Relaxed structures from a DFT study of the gas-phase oxygen transfer MoO2F2 + CO → MoOF2 + CO2

They can include metastable forms and fragments. Learned potentials proposed many of the starting structures.

A free molecule (2 F, 1 Mo and 1 O atoms, triplet), relaxed in ωB97X-D3(BJ):
4
pbc="F F F"
Mo -0.013 -0.088 -0.002
F 0.244 0.839 1.611
F 0.029 0.965 -1.557
O -0.26 -1.716 -0.053

A free molecule (2 F, 1 Mo and 1 O atoms, singlet), relaxed in ωB97X-D3(BJ):
4
pbc="F F F"
Mo 0.046 -0.013 0.035
F -0.982 1.51 0.356
F -0.36 -1.102 -1.424
O 1.296 -0.395 1.033
